Relaxed structures from a DFT study of the etch step (*Si)2CF2 + HF(g) → (*Si)CHF2 + *SiF (HF breaking the C-Si back bond; once the site has reacted with 1 F2; C in place of the reacting Si atom) on Si(100)-(2×1), with one F on each dimer atom

They can include metastable forms, forms that only their symmetry keeps from distorting, and reference structures, such as a clean host or a free molecule. Many lattices were held, and may come from another functional. Learned potentials proposed many of the starting structures, and made any amorphous part.

A slab (1 C, 11 F, 17 H and 55 Si atoms), relaxed in r2SCAN+rVV10 with the first 32 atoms held:
84
Lattice="10.8715 0 0 0 10.8715 0 0 0 25" pbc="T T F"
H 0.806 0.806 6.004
H 6.24 0.804 6
H 1.912 1.912 6.004
H 7.35 1.914 6
H 3.523 3.523 6.004
H 8.957 3.522 6
H 4.63 4.63 6.004
H 10.068 4.632 6
H 0.804 6.24 6
H 6.241 6.241 6.004
H 1.914 7.35 6
H 7.348 7.348 6.004
H 3.522 8.957 6
H 8.959 8.959 6.004
H 4.632 10.068 6
H 10.066 10.066 6.004
Si 0 0 6.927
Si 5.436 0 6.927
Si 2.718 2.718 6.927
Si 8.154 2.718 6.927
Si 0 5.436 6.927
Si 5.436 5.436 6.927
Si 2.718 8.154 6.927
Si 8.154 8.154 6.927
Si 4.077 1.359 8.286
Si 9.513 1.359 8.286
Si 1.359 4.077 8.286
Si 6.795 4.077 8.286
Si 4.077 6.795 8.286
Si 9.513 6.795 8.286
Si 1.359 9.513 8.286
Si 6.795 9.513 8.286
Si 8.132 0.019 9.643
Si 5.471 2.684 9.632
Si 10.867 2.733 9.638
Si 2.693 5.463 9.639
Si 0.004 8.152 9.633
Si 5.425 8.157 9.645
Si 2.739 10.856 9.647
Si 8.156 5.421 9.651
Si 4.093 4.07 10.891
Si 9.501 9.518 10.942
Si 1.377 1.376 10.951
Si 9.516 4.071 11.038
Si 1.346 6.825 11.043
Si 6.767 6.772 10.979
Si 6.797 1.35 11.077
Si 4.087 9.502 11.05
Si 10.87 0.021 12.254
Si 2.78 2.742 12.263
Si 5.375 5.393 12.304
Si 8.141 8.149 12.273
Si 8.177 2.719 12.44
Si 10.855 5.456 12.407
Si 2.707 8.176 12.44
Si 5.437 10.838 12.458
Si 1.499 4.144 13.63
Si 9.594 1.329 13.739
Si 4.029 1.386 13.734
Si 6.771 4.127 13.719
Si 3.974 6.658 13.728
Si 9.459 6.844 13.727
Si 1.319 9.611 13.712
Si 6.824 9.413 13.763
C 2.678 5.406 14.612
Si 2.189 0.562 14.943
Si 0.549 2.341 14.896
Si 7.644 5.936 14.933
Si 10.41 8.652 14.884
Si 8.686 10.343 14.948
Si 5.596 2.569 15.026
Si 5.847 7.573 14.955
F 6.701 1.454 15.381
F 1.778 6.158 15.368
F 3.406 4.668 15.531
F 2.824 8.454 16.112
F 0.149 2.737 16.397
F 8.032 5.544 16.439
F 0.041 8.27 16.384
F 2.514 0.282 16.485
F 5.119 3.063 16.452
F 5.577 7.956 16.484
H 2.013 8.217 16.505
F 8.421 10.628 16.501

A slab (1 C, 11 F, 17 H and 55 Si atoms), relaxed in r2SCAN+rVV10 with the first 32 atoms held:
84
Lattice="10.8715 0 0 0 10.8715 0 0 0 25" pbc="T T F"
H 0.806 0.806 6.004
H 6.24 0.804 6
H 1.912 1.912 6.004
H 7.35 1.914 6
H 3.523 3.523 6.004
H 8.957 3.522 6
H 4.63 4.63 6.004
H 10.068 4.632 6
H 0.804 6.24 6
H 6.241 6.241 6.004
H 1.914 7.35 6
H 7.348 7.348 6.004
H 3.522 8.957 6
H 8.959 8.959 6.004
H 4.632 10.068 6
H 10.066 10.066 6.004
Si 0 0 6.927
Si 5.436 0 6.927
Si 2.718 2.718 6.927
Si 8.154 2.718 6.927
Si 0 5.436 6.927
Si 5.436 5.436 6.927
Si 2.718 8.154 6.927
Si 8.154 8.154 6.927
Si 4.077 1.359 8.286
Si 9.513 1.359 8.286
Si 1.359 4.077 8.286
Si 6.795 4.077 8.286
Si 4.077 6.795 8.286
Si 9.513 6.795 8.286
Si 1.359 9.513 8.286
Si 6.795 9.513 8.286
Si 8.135 0.022 9.643
Si 5.47 2.683 9.632
Si 10.868 2.729 9.645
Si 8.169 5.414 9.647
Si 2.691 5.461 9.639
Si 0.002 8.15 9.634
Si 5.422 8.158 9.638
Si 2.733 10.868 9.651
Si 4.084 4.062 10.891
Si 9.506 9.523 10.942
Si 1.381 1.386 10.978
Si 1.33 6.808 11.043
Si 6.779 6.775 10.952
Si 4.084 9.509 11.038
Si 6.806 1.359 11.078
Si 9.524 4.066 11.05
Si 0.003 0.014 12.274
Si 2.761 2.778 12.302
Si 5.414 5.373 12.264
Si 8.131 8.155 12.254
Si 10.851 5.446 12.44
Si 2.699 8.17 12.407
Si 5.437 10.848 12.438
Si 8.188 2.718 12.46
Si 4.014 6.657 13.632
Si 4.028 1.383 13.717
Si 6.77 4.126 13.737
Si 1.5 4.18 13.727
Si 9.415 6.837 13.71
Si 6.826 9.433 13.74
Si 1.311 9.567 13.725
Si 9.616 1.334 13.766
C 2.749 5.479 14.612
Si 2.219 0.509 14.932
Si 7.595 5.967 14.943
Si 5.816 7.606 14.9
Si 10.376 8.615 14.882
Si 8.686 10.342 14.948
Si 0.587 2.308 14.954
Si 5.585 2.556 15.025
F 6.698 1.45 15.381
F 1.992 6.382 15.36
F 3.48 4.756 15.538
F 10.571 5.317 16.079
F 2.607 0.12 16.439
F 5.088 3.035 16.45
F 5.422 7.998 16.403
F 10.761 8.108 16.378
F 0.206 2.578 16.484
F 7.878 5.643 16.485
H 10.82 6.118 16.485
F 8.397 10.607 16.499

A slab (1 C, 11 F, 17 H and 55 Si atoms), relaxed in r2SCAN+rVV10 with the first 32 atoms held:
84
Lattice="10.8715 0 0 0 10.8715 0 0 0 25" pbc="T T F"
H 0.806 0.806 6.004
H 6.24 0.804 6
H 1.912 1.912 6.004
H 7.35 1.914 6
H 3.523 3.523 6.004
H 8.957 3.522 6
H 4.63 4.63 6.004
H 10.068 4.632 6
H 0.804 6.24 6
H 6.241 6.241 6.004
H 1.914 7.35 6
H 7.348 7.348 6.004
H 3.522 8.957 6
H 8.959 8.959 6.004
H 4.632 10.068 6
H 10.066 10.066 6.004
Si 0 0 6.927
Si 5.436 0 6.927
Si 2.718 2.718 6.927
Si 8.154 2.718 6.927
Si 0 5.436 6.927
Si 5.436 5.436 6.927
Si 2.718 8.154 6.927
Si 8.154 8.154 6.927
Si 4.077 1.359 8.286
Si 9.513 1.359 8.286
Si 1.359 4.077 8.286
Si 6.795 4.077 8.286
Si 4.077 6.795 8.286
Si 9.513 6.795 8.286
Si 1.359 9.513 8.286
Si 6.795 9.513 8.286
Si 8.133 0.021 9.641
Si -0.001 2.726 9.646
Si 5.445 2.698 9.646
Si 8.182 5.411 9.61
Si 2.696 5.454 9.642
Si 0.023 8.126 9.644
Si 5.413 8.172 9.63
Si 2.725 0.004 9.674
Si 4.082 4.095 10.94
Si 6.844 6.819 10.88
Si 9.531 9.526 10.92
Si 1.394 1.429 11.017
Si 9.488 4.051 11.02
Si 6.776 1.349 11.065
Si 1.34 6.759 11.075
Si 4.056 9.477 11.063
Si 5.523 5.436 12.18
Si 8.153 8.178 12.241
Si 0.02 10.869 12.261
Si 8.156 2.705 12.437
Si 2.743 2.849 12.399
Si 10.79 5.405 12.423
Si 5.399 10.853 12.436
Si 2.709 8.098 12.473
Si 4.266 6.73 13.64
Si 9.505 1.231 13.706
Si 3.999 1.381 13.736
Si 6.773 4.147 13.703
Si 9.426 6.851 13.696
Si 1.292 9.523 13.724
Si 6.825 9.456 13.706
Si 1.197 4.003 13.819
F 3.691 5.475 14.51
Si 2.189 0.447 14.929
Si 0.41 2.081 14.934
Si 7.662 5.946 14.941
Si 5.965 7.666 14.94
Si 10.341 8.632 14.912
Si 8.625 10.318 14.925
Si 5.442 2.713 15.008
F 1.529 6.499 15.076
C 1.346 5.162 15.398
F 6.481 1.742 15.743
F 0.081 5.113 15.942
F 4.644 3.465 16.163
H 2.067 4.903 16.176
F 2.589 0.085 16.44
F 8.049 5.541 16.441
F 5.532 8.057 16.433
F 10.679 8.285 16.439
F 0.072 2.391 16.471
F 8.302 10.651 16.456

A slab (1 C, 11 F, 17 H and 55 Si atoms), relaxed in r2SCAN+rVV10 with the first 32 atoms held:
84
Lattice="10.8715 0 0 0 10.8715 0 0 0 25" pbc="T T F"
H 0.806 0.806 6.004
H 6.24 0.804 6
H 1.912 1.912 6.004
H 7.35 1.914 6
H 3.523 3.523 6.004
H 8.957 3.522 6
H 4.63 4.63 6.004
H 10.068 4.632 6
H 0.804 6.24 6
H 6.241 6.241 6.004
H 1.914 7.35 6
H 7.348 7.348 6.004
H 3.522 8.957 6
H 8.959 8.959 6.004
H 4.632 10.068 6
H 10.066 10.066 6.004
Si 0 0 6.927
Si 5.436 0 6.927
Si 2.718 2.718 6.927
Si 8.154 2.718 6.927
Si 0 5.436 6.927
Si 5.436 5.436 6.927
Si 2.718 8.154 6.927
Si 8.154 8.154 6.927
Si 4.077 1.359 8.286
Si 9.513 1.359 8.286
Si 1.359 4.077 8.286
Si 6.795 4.077 8.286
Si 4.077 6.795 8.286
Si 9.513 6.795 8.286
Si 1.359 9.513 8.286
Si 6.795 9.513 8.286
Si 8.132 0.022 9.641
Si 5.455 2.71 9.647
Si 10.855 2.737 9.632
Si 2.702 5.455 9.642
Si 0.031 8.129 9.641
Si 5.429 8.152 9.645
Si 2.742 10.847 9.615
Si 8.143 5.429 9.671
Si 1.342 1.321 10.895
Si 4.066 4.078 10.947
Si 9.505 9.495 10.912
Si 6.721 6.757 11.02
Si 4.104 9.533 11.017
Si 6.802 1.378 11.065
Si 9.528 4.085 11.052
Si 1.395 6.81 11.072
Si 2.728 2.648 12.199
Si 8.159 8.136 12.247
Si 10.851 10.866 12.239
Si 8.165 2.749 12.447
Si 0.033 5.435 12.446
Si 5.305 5.414 12.418
Si 2.758 8.223 12.423
Si 5.451 10.864 12.434
Si 1.382 3.888 13.631
Si 9.566 1.311 13.706
Si 4.008 1.37 13.705
Si 9.489 6.846 13.706
Si 6.935 9.517 13.697
Si 1.314 9.59 13.69
Si 6.766 4.149 13.756
Si 4.157 6.967 13.843
F 2.519 4.587 14.559
Si 2.205 0.487 14.944
Si 0.478 2.177 14.934
Si 7.702 5.964 14.941
Si 6.084 7.76 14.944
Si 10.407 8.655 14.89
Si 8.719 10.38 14.928
Si 5.449 2.679 15.017
H 2.032 6.553 15.409
C 3.077 6.863 15.479
F 6.446 1.633 15.707
F 3.059 8.19 15.896
F 4.675 3.421 16.186
F 2.602 0.115 16.448
F 0.085 2.619 16.423
F 8.098 5.573 16.443
F 10.817 8.235 16.384
F 3.686 6.147 16.455
F 5.812 8.16 16.469
F 8.398 10.69 16.463

A slab (1 C, 11 F, 17 H and 55 Si atoms), relaxed in r2SCAN+rVV10 with the first 32 atoms held:
84
Lattice="10.8715 0 0 0 10.8715 0 0 0 25" pbc="T T F"
H 0.806 0.806 6.004
H 6.24 0.804 6
H 1.912 1.912 6.004
H 7.35 1.914 6
H 3.523 3.523 6.004
H 8.957 3.522 6
H 4.63 4.63 6.004
H 10.068 4.632 6
H 0.804 6.24 6
H 6.241 6.241 6.004
H 1.914 7.35 6
H 7.348 7.348 6.004
H 3.522 8.957 6
H 8.959 8.959 6.004
H 4.632 10.068 6
H 10.066 10.066 6.004
Si 0 0 6.927
Si 5.436 0 6.927
Si 2.718 2.718 6.927
Si 8.154 2.718 6.927
Si 0 5.436 6.927
Si 5.436 5.436 6.927
Si 2.718 8.154 6.927
Si 8.154 8.154 6.927
Si 4.077 1.359 8.286
Si 9.513 1.359 8.286
Si 1.359 4.077 8.286
Si 6.795 4.077 8.286
Si 4.077 6.795 8.286
Si 9.513 6.795 8.286
Si 1.359 9.513 8.286
Si 6.795 9.513 8.286
Si 8.131 0.022 9.642
Si 0.003 2.722 9.645
Si 5.443 2.698 9.646
Si 8.185 5.409 9.608
Si 2.697 5.454 9.643
Si 0.023 8.125 9.644
Si 5.412 8.175 9.631
Si 2.725 0.004 9.674
Si 4.083 4.096 10.944
Si 6.848 6.821 10.871
Si 9.533 9.528 10.919
Si 1.398 1.429 11.02
Si 9.493 4.047 11.015
Si 6.768 1.345 11.066
Si 1.343 6.763 11.076
Si 4.055 9.482 11.066
Si 5.529 5.446 12.172
Si 8.149 8.184 12.235
Si 0.024 10.866 12.263
Si 8.157 2.7 12.424
Si 2.744 2.85 12.404
Si 10.796 5.402 12.417
Si 2.71 8.104 12.479
Si 5.389 10.855 12.451
Si 4.253 6.717 13.638
Si 9.488 1.214 13.696
Si 6.779 4.145 13.681
Si 9.43 6.853 13.678
Si 6.809 9.436 13.712
Si 1.295 9.527 13.738
Si 3.991 1.391 13.76
Si 1.196 4.002 13.818
F 3.642 5.435 14.43
Si 0.379 2.088 14.917
Si 7.669 5.936 14.923
Si 10.34 8.626 14.91
Si 8.614 10.302 14.923
Si 2.172 0.461 14.952
Si 5.482 2.703 15.004
Si 5.951 7.639 14.951
F 1.53 6.425 15.251
C 1.282 5.077 15.458
F 6.546 1.691 15.646
H 0.272 5.029 15.899
F 4.787 3.449 16.218
F 10.861 2.498 16.423
F 2.156 4.633 16.389
F 8.125 5.511 16.402
F 5.545 8.046 16.445
F 10.653 8.258 16.438
F 2.559 0.098 16.464
F 8.312 10.633 16.458

A slab (1 C, 11 F, 17 H and 55 Si atoms), relaxed in r2SCAN+rVV10 with the first 32 atoms held:
84
Lattice="10.8715 0 0 0 10.8715 0 0 0 25" pbc="T T F"
H 0.806 0.806 6.004
H 6.24 0.804 6
H 1.912 1.912 6.004
H 7.35 1.914 6
H 3.523 3.523 6.004
H 8.958 3.522 6
H 4.63 4.63 6.004
H 10.068 4.632 6
H 0.804 6.24 6
H 6.241 6.241 6.004
H 7.348 7.348 6.004
H 1.914 7.35 6
H 3.522 8.958 6
H 8.959 8.959 6.004
H 4.632 10.068 6
H 10.066 10.066 6.004
Si 0 0 6.927
Si 5.436 0 6.927
Si 2.718 2.718 6.927
Si 8.154 2.718 6.927
Si 0 5.436 6.927
Si 5.436 5.436 6.927
Si 2.718 8.154 6.927
Si 8.154 8.154 6.927
Si 4.077 1.359 8.286
Si 9.513 1.359 8.286
Si 1.359 4.077 8.286
Si 6.795 4.077 8.286
Si 4.077 6.795 8.286
Si 9.513 6.795 8.286
Si 1.359 9.513 8.286
Si 6.795 9.513 8.286
Si 8.132 0.022 9.641
Si 0.002 2.725 9.645
Si 5.443 2.698 9.647
Si 8.179 5.412 9.615
Si 2.699 5.451 9.642
Si 0.025 8.123 9.641
Si 5.417 8.171 9.631
Si 2.725 0.01 9.671
Si 4.075 4.087 10.947
Si 6.835 6.813 10.893
Si 9.529 9.521 10.912
Si 1.396 1.432 11.02
Si 9.493 4.049 11.018
Si 6.777 1.352 11.065
Si 1.344 6.759 11.072
Si 4.07 9.496 11.053
Si 5.506 5.428 12.196
Si 8.159 8.174 12.241
Si 0.017 10.866 12.248
Si 8.162 2.703 12.433
Si 2.739 2.848 12.416
Si 10.802 5.395 12.423
Si 2.719 8.12 12.446
Si 5.406 10.86 12.447
Si 4.265 6.77 13.63
Si 9.507 1.218 13.698
Si 6.783 4.146 13.701
Si 9.435 6.839 13.69
Si 1.306 9.534 13.706
Si 6.84 9.457 13.709
Si 4.004 1.387 13.754
Si 1.185 3.994 13.841
F 3.564 5.626 14.549
Si 2.189 0.449 14.939
Si 0.393 2.067 14.945
Si 7.666 5.946 14.944
Si 5.974 7.672 14.937
Si 10.369 8.617 14.891
Si 8.645 10.305 14.929
Si 5.476 2.704 15.012
H 1.6 6.119 15.408
C 1.29 5.074 15.477
F 6.524 1.702 15.692
F 10.834 5.093 15.891
F 4.74 3.471 16.189
F 2.582 0.052 16.441
F 8.039 5.544 16.445
F 5.527 8.064 16.424
F 10.787 8.207 16.385
F 10.867 2.339 16.471
F 2.005 4.466 16.455
F 8.337 10.629 16.464
